Relaxed structures from a DFT study of N on O's site in amorphous In-Ga-Zn oxide (In:Ga:Zn = 2:1:1)

They can include metastable forms and reference structures, such as a clean host or a free molecule. Learned potentials proposed many of the starting structures, and made any amorphous part.

A periodic cell (Ga18In36NO98Zn18, charge +1), relaxed in r2SCAN:
171
Lattice="13.0108 0 0 0 13.0108 0 0 0 13.0108" pbc="T T T"
In 12.211 0.597 0.219
O 7.313 3.428 0.198
Zn 7.946 5.434 0.241
Zn 5.178 6.233 0.166
O 5.859 10.262 0.181
O 11.721 6.826 0.444
Zn 10.523 11.069 0.642
Zn 4.257 3.21 0.657
O 5.341 1.367 0.842
O 12.849 4.093 0.794
In 1.324 10.744 0.813
Ga 7.164 1.731 0.894
Ga 0.249 5.853 1.214
O 6.658 7.173 1.175
O 4.419 4.966 1.343
O 3.213 9.8 1.32
Zn 11.017 3.535 1.409
O 9.523 4.915 1.35
Zn 2.405 7.829 1.385
O 0.584 8.853 1.556
Zn 1.015 2.732 1.675
O 2.905 2.385 1.792
In 3.483 0.408 1.927
O 12.292 11.225 1.867
In 10.286 6.838 2.043
O 12.852 1.119 2.079
Zn 5.938 10.696 2.091
O 1.716 6.261 2.326
O 9.637 11.858 2.261
O 8.213 1.772 2.394
O 10.359 8.924 2.495
O 1.898 11.911 2.558
Zn 12.218 9.457 2.8
In 8.565 3.814 2.867
O 7.569 9.85 2.905
O 4.754 12.047 2.938
Ga 0.112 12.531 2.873
O 12.113 6.011 2.951
Zn 9.403 0.514 3.084
O 6.497 3.975 3.144
Ga 4.926 4.928 3.091
In 7.023 7.709 3.16
Ga 9.334 10.305 3.203
O 10.625 3.2 3.328
O 5.158 9.325 3.355
In 3.244 10.355 3.417
O 0.979 3.425 3.534
O 8.68 6.43 3.535
O 5.343 6.6 3.838
In 0.833 7.037 4.006
O 2.608 8.34 3.97
O 2.995 0.976 4.225
In 12.235 4.266 4.239
Ga 2.529 2.82 4.262
O 3.919 4.069 4.384
O 12.804 8.76 4.53
O 12.928 12.467 4.645
Ga 4.108 7.655 4.713
Zn 6.507 3.131 4.846
Ga 6.228 9.893 4.776
O 8.469 3.825 5.05
O 9.801 10.731 4.978
In 4.735 12.923 5.028
O 9.662 0.674 5.094
Ga 8.846 5.721 5.241
O 6.365 1.271 5.304
O 7.458 8.6 5.267
Zn 1.765 12.757 5.274
O 3.224 11.277 5.368
O 6.417 11.556 5.42
O 10.589 5.402 5.654
O 0.33 5.733 5.692
In 10.093 2.71 5.833
In 11.254 12.164 5.775
O 4.919 8.976 5.859
O 12.097 3.038 6.001
In 7.865 12.945 5.981
O 2.291 3 6.172
O 3.981 6.574 6.285
Ga 13.008 9.088 6.302
In 8.82 9.614 6.518
O 5.847 3.763 6.576
In 3.823 4.465 6.611
O 7.724 6.206 6.57
Ga 11.821 6.141 6.761
O 12.344 10.69 6.907
In 6.014 7.45 7.035
O 1.715 8.79 7.046
O 1.27 0.038 7.073
O 4.244 0.438 7.067
O 10.167 8.103 7.109
In 0.652 3.896 7.209
In 3.694 10.128 7.158
N 11.653 7.957 7.294
O 8.751 11.536 7.427
O 11.185 0.225 7.62
In 5.553 1.929 7.593
O 9.183 2.946 7.782
O 7.239 0.696 7.898
In 2.554 1.389 7.923
In 7.31 4.64 7.947
O 2.311 5.215 8.097
In 2.833 7.242 8.063
O 7.482 8.696 8.1
O 12.119 5.064 8.274
In 0.658 11.553 8.295
O 4.596 8.494 8.438
O 3.881 2.983 8.46
O 5.787 5.949 8.535
Zn 8.837 7.3 8.588
O 5.433 10.983 8.58
Ga 10.032 12.245 8.63
O 0.951 2.478 8.724
O 2.679 10.896 8.846
Zn 12.391 1.323 8.86
Zn 7.099 12.07 8.936
Ga 8.255 1.872 9.038
O 8.865 5.483 9.127
O 6.635 2.951 9.178
In 11.768 8.816 9.242
In 10.31 3.997 9.391
Ga 6.208 9.392 9.384
O 10.744 10.814 9.534
O 9.026 0.282 9.772
O 0.327 10.064 9.762
Ga 4.206 11.735 9.828
O 0.13 12.812 9.895
O 3.264 0.387 10.004
In 2.981 4.066 9.977
Zn 12.975 5.728 9.974
O 2.217 7.807 10.005
O 9.847 8.133 10.082
O 11.347 2.307 10.161
O 7.6 10.668 10.222
Zn 5.617 6.558 10.33
Ga 2.114 9.643 10.317
O 8.681 2.87 10.634
O 12.38 7.423 10.669
O 1.163 4.531 10.837
O 5.723 12.614 10.758
O 3.881 5.714 10.879
O 6.273 8.324 10.9
O 11.262 4.923 11.023
In 9.496 9.976 10.985
O 3.832 10.322 11.038
Zn 12.176 11.388 11.071
In 6.65 3.592 11.233
In 1.645 0.273 11.34
In 9.668 1.282 11.615
O 4.526 3.011 11.602
In 10.514 6.728 11.614
Ga 2.656 6.868 11.571
In 12.578 3.37 11.689
In 4.594 0.949 11.844
O 6.558 5.6 11.81
O 1.622 9.502 12.105
In 7.103 11.696 12.085
O 11.329 9.826 12.194
O 10.721 12.52 12.203
O 0.754 1.819 12.356
In 12.903 8.385 12.546
O 0.436 12.031 12.488
O 7.858 0.545 12.631
In 7.325 8.509 12.742
Ga 4.133 9.605 12.709
O 1.312 6.724 12.789
O 3.904 7.733 12.777
O 8.556 10.287 12.809
O 8.984 7.181 12.893
O 3.149 12.866 12.874
O 10.938 2.284 12.963

A periodic cell (Ga18In36NO98Zn18, charge +1), relaxed in HSE06:
171
Lattice="13.0108 0 0 0 13.0108 0 0 0 13.0108" pbc="T T T"
In 12.227 0.622 0.191
O 7.337 3.401 0.182
Zn 7.955 5.413 0.23
Zn 5.182 6.245 0.2
O 5.856 10.27 0.186
O 11.707 6.832 0.455
Zn 10.544 11.09 0.649
Zn 4.269 3.195 0.661
O 5.355 1.346 0.84
O 12.855 4.096 0.781
In 1.314 10.739 0.816
Ga 7.172 1.71 0.879
Ga 0.242 5.855 1.209
O 6.653 7.215 1.177
O 3.204 9.808 1.318
Zn 11.015 3.545 1.387
O 4.455 4.946 1.361
O 9.509 4.92 1.381
Zn 2.386 7.84 1.375
O 0.574 8.857 1.547
Zn 1.016 2.74 1.693
O 2.907 2.368 1.787
In 3.482 0.402 1.924
O 12.297 11.217 1.883
O 12.865 1.108 2.049
In 10.294 6.822 2.078
Zn 5.939 10.695 2.099
O 1.699 6.275 2.322
O 9.634 11.833 2.274
O 8.214 1.755 2.383
O 10.362 8.9 2.515
O 1.898 11.905 2.557
Zn 12.219 9.444 2.811
In 8.578 3.777 2.873
O 12.116 6.002 2.949
O 7.57 9.842 2.924
O 4.742 12.055 2.942
Ga 0.115 12.534 2.864
Zn 9.379 0.485 3.1
Ga 4.951 4.927 3.107
O 6.527 3.992 3.178
In 7.024 7.72 3.161
Ga 9.338 10.283 3.215
O 10.637 3.2 3.306
O 5.156 9.343 3.373
In 3.25 10.36 3.418
O 0.977 3.427 3.548
O 8.678 6.467 3.545
O 5.344 6.618 3.822
In 0.842 7.03 4.009
O 2.617 8.342 3.972
O 2.996 0.982 4.235
In 12.223 4.267 4.231
Ga 2.532 2.823 4.265
O 3.923 4.071 4.381
O 12.821 8.74 4.54
O 12.915 12.502 4.634
Ga 4.117 7.663 4.714
Ga 6.223 9.901 4.794
Zn 6.527 3.128 4.871
O 8.501 3.815 5.048
O 9.831 10.711 4.985
In 4.733 12.936 5.031
O 9.642 0.662 5.111
Ga 8.839 5.72 5.233
O 6.371 1.264 5.301
O 7.461 8.627 5.286
Zn 1.761 12.749 5.272
O 3.235 11.273 5.371
O 6.413 11.571 5.41
O 10.587 5.451 5.63
O 0.324 5.742 5.683
In 10.09 2.683 5.844
In 11.265 12.148 5.775
O 4.921 8.976 5.867
O 12.074 3.068 5.99
In 7.846 12.951 6.005
O 2.289 3.027 6.17
O 3.996 6.574 6.281
Ga 0.004 9.078 6.309
O 7.679 6.184 6.532
In 8.828 9.62 6.519
O 5.831 3.76 6.592
In 3.819 4.475 6.59
Ga 11.816 6.158 6.75
O 12.388 10.697 6.889
In 6.018 7.459 7.04
O 1.724 8.77 7.042
O 1.302 0.02 7.083
O 4.245 0.484 7.054
O 10.179 8.132 7.129
In 0.64 3.908 7.189
In 3.679 10.114 7.156
N 11.635 7.972 7.306
O 8.744 11.535 7.42
O 11.191 0.195 7.612
In 5.544 1.948 7.622
O 9.209 2.922 7.784
O 7.221 0.704 7.915
In 2.549 1.405 7.904
In 7.288 4.662 7.949
O 2.323 5.229 8.075
In 2.847 7.247 8.061
O 7.486 8.69 8.104
O 12.122 5.076 8.252
In 0.667 11.553 8.3
O 4.592 8.498 8.426
O 3.864 2.983 8.478
O 5.801 5.979 8.547
Zn 8.847 7.312 8.61
O 5.427 10.976 8.602
Ga 10.026 12.236 8.623
O 0.937 2.48 8.673
O 2.678 10.875 8.845
Zn 12.391 1.316 8.866
Ga 8.261 1.877 9.033
Zn 7.079 12.081 8.962
O 8.875 5.474 9.074
O 6.647 2.975 9.173
In 11.771 8.814 9.253
In 10.3 3.994 9.387
Ga 6.22 9.392 9.381
O 10.74 10.81 9.532
O 0.325 10.06 9.75
O 9.037 0.288 9.761
Ga 4.196 11.717 9.844
In 2.953 4.099 9.94
O 0.142 12.804 9.895
O 3.263 0.366 10.015
Zn 12.951 5.73 9.961
O 2.224 7.806 10.001
O 11.348 2.326 10.146
O 9.858 8.138 10.098
O 7.611 10.669 10.224
Ga 2.103 9.634 10.323
Zn 5.604 6.554 10.35
O 8.675 2.856 10.631
O 12.374 7.428 10.678
O 1.142 4.521 10.804
O 5.716 12.595 10.781
O 3.855 5.708 10.875
O 6.269 8.332 10.9
O 11.246 4.931 11.011
In 9.505 9.98 10.984
O 3.804 10.323 11.059
Zn 12.185 11.387 11.076
In 6.642 3.58 11.238
In 1.651 0.265 11.342
In 9.662 1.278 11.611
O 4.562 2.984 11.614
In 10.523 6.731 11.624
Ga 2.65 6.877 11.573
In 12.57 3.377 11.672
In 4.595 0.936 11.85
O 6.538 5.58 11.821
O 1.591 9.501 12.104
In 7.103 11.677 12.084
O 11.329 9.833 12.193
O 10.735 12.537 12.21
O 0.742 1.82 12.304
O 0.445 12.038 12.498
O 7.87 0.515 12.63
In 12.891 8.385 12.553
In 7.332 8.498 12.725
Ga 4.14 9.606 12.719
O 1.301 6.725 12.782
O 3.896 7.734 12.777
O 8.545 10.262 12.788
O 10.939 2.29 12.937
O 8.962 7.151 12.851
O 3.145 12.888 12.878

A periodic cell (Ga18In36NO98Zn18, net moment 1 μB), relaxed in r2SCAN:
171
Lattice="13.0108 0 0 0 13.0108 0 0 0 13.0108" pbc="T T T"
In 12.239 0.585 0.169
O 7.324 3.372 0.177
Zn 5.199 6.336 0.222
O 5.809 10.423 0.185
Zn 8.037 5.181 0.272
O 8.922 6.941 0.282
O 11.67 6.857 0.447
Zn 4.3 3.226 0.65
Zn 10.501 11.08 0.673
O 12.844 4.079 0.763
In 1.349 10.714 0.753
O 5.367 1.348 0.861
Ga 7.182 1.68 0.906
Ga 0.213 5.864 1.118
O 6.4 7.606 1.1
O 4.526 4.973 1.345
O 3.243 9.803 1.269
O 9.621 4.733 1.447
Zn 2.431 7.875 1.403
Zn 11.087 3.404 1.477
O 0.591 8.815 1.462
Zn 1.05 2.729 1.611
O 2.939 2.402 1.776
O 12.332 11.202 1.815
In 3.51 0.409 1.905
O 12.883 1.099 2.034
In 10.264 6.771 2.097
Zn 5.986 10.665 2.073
O 1.707 6.249 2.185
O 8.236 1.7 2.402
O 9.721 11.795 2.369
O 1.925 11.9 2.514
O 10.393 8.868 2.587
Zn 12.259 9.416 2.73
Ga 0.135 12.505 2.832
In 8.607 3.714 2.932
O 12.127 5.965 2.913
O 4.785 12.053 2.924
O 7.601 9.906 3.043
Zn 9.427 0.462 3.132
Ga 4.984 4.919 3.103
In 7.011 7.75 3.055
O 6.528 3.916 3.161
Ga 9.402 10.246 3.326
O 10.66 3.047 3.411
O 5.21 9.334 3.376
In 3.3 10.356 3.372
O 0.975 3.388 3.485
O 8.599 6.409 3.485
O 5.398 6.599 3.815
O 2.683 8.276 3.841
In 0.865 6.966 3.924
O 3.014 0.982 4.192
Ga 2.534 2.819 4.219
In 12.243 4.231 4.224
O 3.91 4.085 4.354
O 12.975 8.779 4.441
O 12.945 12.418 4.61
Ga 4.173 7.683 4.694
Ga 6.356 9.88 4.78
Zn 6.538 3.118 4.882
In 4.764 12.927 4.987
O 9.665 0.595 5.135
O 8.519 3.824 5.08
O 9.866 10.622 5.11
Ga 8.802 5.751 5.219
Zn 1.791 12.739 5.224
O 6.405 1.255 5.309
O 3.253 11.296 5.319
O 7.563 8.598 5.353
O 6.399 11.546 5.462
O 0.341 5.623 5.583
O 10.582 5.651 5.553
In 10.092 2.613 5.833
In 11.313 12.052 5.79
O 5.002 8.976 5.85
O 12.058 3.067 6.021
In 7.859 12.898 6.032
O 2.273 3.009 6.133
Ga 0.373 9.113 6.179
O 4.027 6.575 6.253
O 7.623 6.146 6.509
O 5.826 3.746 6.574
In 3.814 4.478 6.558
Ga 11.848 6.21 6.702
In 8.858 9.514 6.714
O 2.093 8.905 6.863
O 12.479 10.581 6.904
O 1.255 0.074 7.011
O 4.238 0.452 7.028
In 6.023 7.457 7.053
In 3.82 10.203 7.14
In 0.622 3.942 7.177
N 12.588 7.798 7.299
O 8.723 11.515 7.485
O 11.241 0.149 7.613
In 5.539 1.926 7.611
In 2.547 1.427 7.844
O 9.189 2.919 7.778
O 7.219 0.689 7.932
O 10.083 8.317 7.852
In 7.271 4.664 7.95
O 2.284 5.263 7.997
In 2.867 7.284 8.021
O 12.021 5.075 8.223
O 7.369 8.664 8.222
In 0.709 11.609 8.285
O 3.856 3.016 8.436
O 4.58 8.513 8.452
O 5.753 5.958 8.572
O 5.417 11.001 8.596
Ga 10.028 12.249 8.631
O 0.967 2.519 8.69
O 2.694 10.931 8.832
Zn 12.398 1.356 8.858
Zn 8.731 7.371 8.947
In 11.802 8.933 8.904
Ga 8.246 1.88 9.045
Zn 7.098 12.057 8.98
O 6.624 2.965 9.165
O 8.799 5.479 9.159
In 10.292 4.034 9.348
Ga 6.111 9.382 9.44
O 10.751 10.814 9.532
O 0.323 10.102 9.722
O 9.048 0.297 9.77
In 2.815 4.125 9.841
Ga 4.191 11.761 9.845
Zn 12.775 5.878 9.949
O 2.14 7.815 9.942
O 0.145 12.855 9.879
O 3.282 0.429 9.978
O 11.332 2.347 10.125
Ga 2.107 9.66 10.285
O 7.587 10.655 10.257
Zn 5.526 6.555 10.366
O 11.973 7.568 10.534
O 8.655 2.866 10.644
O 0.998 4.603 10.679
O 5.736 12.624 10.745
O 3.782 5.688 10.825
O 9.013 8.028 10.811
O 11.168 4.959 11.045
O 6 8.379 11.005
In 9.541 10.034 11.014
O 3.791 10.343 11.048
Zn 12.225 11.363 11.053
In 6.624 3.631 11.209
In 1.671 0.326 11.313
Ga 2.579 6.871 11.523
In 9.658 1.279 11.617
O 4.585 3.016 11.638
In 12.533 3.412 11.66
In 4.635 0.963 11.84
In 10.357 6.696 11.755
O 6.58 5.642 11.851
O 1.546 9.478 12.041
In 7.1 11.67 12.106
O 11.323 9.877 12.227
O 10.72 12.513 12.194
O 0.75 1.867 12.31
In 12.829 8.381 12.437
O 0.481 12.046 12.444
In 7.502 8.356 12.529
O 7.881 0.514 12.642
O 1.119 6.655 12.577
Ga 4.242 9.551 12.671
O 3.78 7.703 12.765
O 8.558 10.26 12.85
O 10.951 2.261 12.945
O 3.151 12.933 12.85

A periodic cell (Ga18In36NO98Zn18, net moment 1 μB), relaxed in HSE06:
171
Lattice="13.0108 0 0 0 13.0108 0 0 0 13.0108" pbc="T T T"
In 12.249 0.612 0.145
O 7.355 3.336 0.176
Zn 5.195 6.335 0.232
O 5.771 10.464 0.206
Zn 8.038 5.157 0.279
O 8.934 6.911 0.261
O 11.668 6.858 0.443
Zn 4.322 3.202 0.669
O 12.847 4.083 0.748
Zn 10.522 11.093 0.684
In 1.332 10.714 0.763
O 5.377 1.312 0.886
Ga 7.186 1.65 0.904
Ga 0.202 5.865 1.12
O 6.417 7.606 1.079
Zn 2.391 7.868 1.347
O 3.217 9.793 1.276
Zn 11.076 3.418 1.45
O 4.556 4.955 1.354
O 9.6 4.735 1.484
O 0.571 8.824 1.454
Zn 1.054 2.733 1.617
O 2.948 2.392 1.807
O 12.333 11.202 1.834
In 3.51 0.401 1.922
O 12.898 1.09 2.005
In 10.254 6.769 2.099
Zn 5.984 10.674 2.091
O 1.689 6.26 2.191
O 8.239 1.675 2.398
O 9.707 11.766 2.379
O 1.923 11.89 2.522
O 10.393 8.854 2.6
Zn 12.255 9.412 2.744
Ga 0.139 12.512 2.828
In 8.616 3.668 2.94
O 12.119 5.964 2.9
O 4.767 12.051 2.944
In 6.991 7.76 3.034
Ga 5.006 4.92 3.11
O 7.6 9.887 3.064
Zn 9.404 0.426 3.156
O 6.553 3.931 3.19
Ga 9.401 10.223 3.345
O 10.674 3.043 3.391
O 5.211 9.34 3.389
In 3.3 10.348 3.379
O 0.977 3.388 3.489
O 8.588 6.464 3.484
O 5.388 6.616 3.793
In 0.863 6.975 3.918
O 2.678 8.286 3.877
O 3.019 0.981 4.207
Ga 2.548 2.817 4.194
In 12.241 4.232 4.196
O 3.92 4.085 4.346
O 12.982 8.769 4.454
O 12.934 12.446 4.604
Ga 4.174 7.686 4.701
Ga 6.356 9.881 4.796
Zn 6.55 3.112 4.904
In 4.766 12.931 4.998
O 8.544 3.826 5.073
O 9.892 10.616 5.12
O 9.646 0.596 5.153
Ga 8.787 5.766 5.199
Zn 1.791 12.724 5.227
O 6.415 1.242 5.29
O 3.265 11.29 5.33
O 7.567 8.629 5.397
O 10.562 5.706 5.535
O 6.403 11.555 5.456
O 0.325 5.634 5.559
In 10.091 2.603 5.83
In 11.331 12.036 5.797
O 5.002 8.974 5.856
O 12.037 3.103 5.996
O 2.276 3.035 6.116
In 7.843 12.91 6.054
Ga 0.391 9.109 6.187
O 4.044 6.572 6.251
In 3.816 4.487 6.53
O 7.577 6.124 6.469
O 5.809 3.735 6.589
Ga 11.838 6.217 6.679
In 8.862 9.536 6.731
O 2.101 8.888 6.874
O 12.527 10.593 6.894
O 1.28 0.066 7.022
O 4.241 0.503 7.02
In 0.611 3.957 7.133
In 6.038 7.473 7.051
In 3.816 10.189 7.147
N 12.571 7.806 7.3
O 8.718 11.529 7.488
O 11.254 0.116 7.613
In 5.529 1.948 7.657
In 2.539 1.462 7.796
O 9.224 2.888 7.774
O 7.202 0.701 7.949
In 7.245 4.688 7.949
O 10.087 8.362 7.866
O 2.28 5.283 7.959
In 2.894 7.288 8.02
O 12.021 5.083 8.193
O 7.372 8.659 8.23
In 0.724 11.615 8.297
O 4.584 8.518 8.445
O 3.835 3.025 8.451
O 0.963 2.544 8.639
O 5.758 5.987 8.57
O 5.408 10.995 8.612
Ga 10.029 12.245 8.634
O 2.694 10.915 8.836
Zn 12.41 1.356 8.865
Zn 8.749 7.377 8.943
In 11.806 8.939 8.914
Ga 8.258 1.886 9.037
Zn 7.083 12.063 8.997
O 8.815 5.473 9.095
O 6.643 2.993 9.163
In 10.291 4.033 9.327
Ga 6.119 9.376 9.44
O 10.744 10.816 9.548
O 0.321 10.105 9.716
O 9.063 0.308 9.764
In 2.757 4.161 9.782
Zn 12.748 5.881 9.918
O 2.151 7.815 9.936
Ga 4.184 11.746 9.862
O 0.161 12.857 9.883
O 3.287 0.407 10.012
O 11.345 2.376 10.102
Ga 2.1 9.653 10.291
O 7.595 10.657 10.258
Zn 5.52 6.535 10.376
O 11.979 7.578 10.539
O 8.654 2.849 10.643
O 0.976 4.62 10.667
O 3.756 5.668 10.809
O 9.038 8.019 10.81
O 5.731 12.602 10.767
O 11.152 4.966 11.023
O 6.024 8.367 10.997
In 9.539 10.025 11.017
O 3.777 10.334 11.062
Zn 12.228 11.363 11.06
In 6.634 3.603 11.224
In 1.677 0.322 11.324
Ga 2.577 6.868 11.511
In 9.638 1.267 11.626
In 12.523 3.421 11.641
O 4.648 2.967 11.681
In 10.374 6.697 11.756
In 4.64 0.931 11.866
O 6.574 5.611 11.852
O 1.521 9.491 12.041
In 7.093 11.638 12.108
O 11.316 9.882 12.229
O 10.727 12.531 12.214
O 0.739 1.875 12.27
In 12.821 8.387 12.44
In 7.521 8.315 12.504
O 0.483 12.056 12.456
O 7.881 0.479 12.645
O 1.137 6.68 12.599
O 3.783 7.706 12.746
Ga 4.23 9.561 12.69
O 8.53 10.218 12.829
O 10.948 2.27 12.916
O 3.137 12.958 12.876

A periodic cell (Ga18In36NO98Zn18, charge -1), relaxed in r2SCAN:
171
Lattice="13.0108 0 0 0 13.0108 0 0 0 13.0108" pbc="T T T"
In 12.242 0.559 0.17
O 7.314 3.392 0.169
Zn 5.192 6.327 0.222
O 5.853 10.395 0.183
Zn 8.022 5.207 0.276
O 8.933 6.96 0.288
O 11.671 6.86 0.444
Zn 4.31 3.241 0.641
In 1.364 10.704 0.748
Zn 10.491 11.068 0.66
O 12.836 4.072 0.762
O 5.381 1.366 0.862
Ga 7.198 1.706 0.908
Ga 0.211 5.862 1.098
O 6.42 7.561 1.125
O 3.267 9.829 1.271
O 9.61 4.741 1.437
O 4.528 4.975 1.367
Zn 11.067 3.405 1.478
Zn 2.462 7.892 1.461
O 0.608 8.809 1.461
Zn 1.042 2.724 1.616
O 2.93 2.403 1.723
O 12.346 11.191 1.81
In 3.511 0.423 1.899
O 12.88 1.084 2.035
In 10.263 6.776 2.099
Zn 6.01 10.693 2.072
O 1.699 6.244 2.171
O 8.253 1.755 2.406
O 9.742 11.804 2.369
O 1.936 11.901 2.515
O 10.397 8.872 2.584
Zn 12.267 9.405 2.727
Ga 0.143 12.492 2.835
O 12.12 5.958 2.903
O 4.809 12.082 2.9
In 8.601 3.786 2.972
O 7.616 9.921 2.969
Zn 9.405 0.471 3.113
Ga 4.969 4.928 3.13
In 7.018 7.749 3.087
O 6.517 3.927 3.19
Ga 9.399 10.248 3.327
O 10.646 3.089 3.427
O 5.231 9.358 3.38
In 3.332 10.373 3.374
O 0.967 3.363 3.49
O 8.601 6.371 3.5
O 2.693 8.276 3.79
O 5.379 6.606 3.851
In 0.854 6.95 3.915
O 3.024 0.996 4.179
In 12.247 4.239 4.234
Ga 2.518 2.822 4.257
O 3.881 4.104 4.377
O 12.927 8.735 4.458
O 12.969 12.386 4.614
Ga 4.141 7.678 4.729
Ga 6.382 9.866 4.787
Zn 6.544 3.132 4.91
In 4.794 12.946 4.972
O 9.664 0.598 5.123
O 8.529 3.885 5.129
O 9.867 10.636 5.107
O 7.677 8.629 5.23
Zn 1.831 12.708 5.216
O 6.441 1.256 5.289
Ga 8.813 5.831 5.287
O 3.336 11.321 5.304
O 6.414 11.539 5.458
O 0.346 5.597 5.554
O 10.593 5.806 5.633
In 10.074 2.61 5.828
In 11.321 12.043 5.785
O 5.063 8.926 5.856
O 12.035 3.061 6.015
In 7.874 12.886 6.036
O 2.25 3.002 6.153
Ga 0.353 9.09 6.19
O 3.832 6.615 6.287
O 7.529 6.186 6.506
O 5.789 3.752 6.581
In 3.77 4.504 6.597
O 2.148 9.107 6.715
In 8.87 9.477 6.712
Ga 11.926 6.321 6.754
O 12.432 10.546 6.919
O 1.277 0.029 6.997
O 4.232 0.489 7.005
In 0.573 3.917 7.204
In 5.855 7.406 7.189
In 3.894 10.193 7.168
N 13.008 7.68 7.437
O 8.719 11.49 7.488
O 11.22 0.138 7.606
In 5.524 1.937 7.638
In 2.526 1.425 7.84
O 9.19 2.903 7.779
In 2.237 7.307 7.842
O 10.114 8.269 7.822
O 7.217 0.692 7.924
In 7.268 4.662 7.931
O 2.213 5.205 8.022
O 11.989 5.067 8.23
O 7.359 8.64 8.196
In 0.733 11.563 8.268
O 3.83 3.016 8.459
O 4.588 8.561 8.505
O 5.708 5.867 8.631
O 5.44 11.052 8.597
Ga 10.034 12.211 8.632
O 0.913 2.458 8.673
In 11.875 8.862 8.808
Zn 12.363 1.31 8.867
Zn 8.738 7.365 8.923
O 2.72 10.939 8.854
Ga 8.247 1.869 9.044
Zn 7.13 12.055 8.979
O 8.791 5.467 9.139
O 6.629 2.963 9.162
In 10.296 4.032 9.332
Ga 6.108 9.383 9.433
O 10.77 10.775 9.511
O 0.347 10.07 9.713
O 9.047 0.274 9.763
In 2.841 4.158 9.874
O 2.176 7.813 9.924
Ga 4.21 11.772 9.858
O 0.152 12.816 9.863
O 3.299 0.44 9.985
Zn 12.766 5.864 9.952
O 11.309 2.323 10.133
Ga 2.145 9.654 10.278
O 7.597 10.641 10.254
Zn 5.471 6.586 10.381
O 11.96 7.559 10.526
O 8.648 2.85 10.644
O 0.978 4.562 10.658
O 8.992 7.999 10.804
O 5.755 12.633 10.768
O 3.784 5.673 10.935
O 5.999 8.389 11.024
In 9.562 9.988 10.984
Zn 12.241 11.325 11.029
O 11.15 4.94 11.053
O 3.809 10.361 11.069
In 6.629 3.653 11.196
In 1.673 0.31 11.299
Ga 2.579 6.908 11.531
In 9.67 1.271 11.609
O 4.593 3.024 11.63
In 12.521 3.393 11.661
In 4.64 0.973 11.848
In 10.356 6.692 11.752
O 6.582 5.657 11.851
O 1.571 9.454 12.035
In 7.132 11.669 12.102
O 11.335 9.866 12.224
O 10.729 12.502 12.182
O 0.735 1.841 12.296
In 12.838 8.374 12.419
O 0.491 12.023 12.433
O 1.096 6.631 12.538
In 7.495 8.367 12.55
O 7.905 0.513 12.669
Ga 4.266 9.554 12.676
O 3.779 7.714 12.795
O 8.592 10.259 12.829
O 3.155 12.934 12.846
O 10.95 2.243 12.96
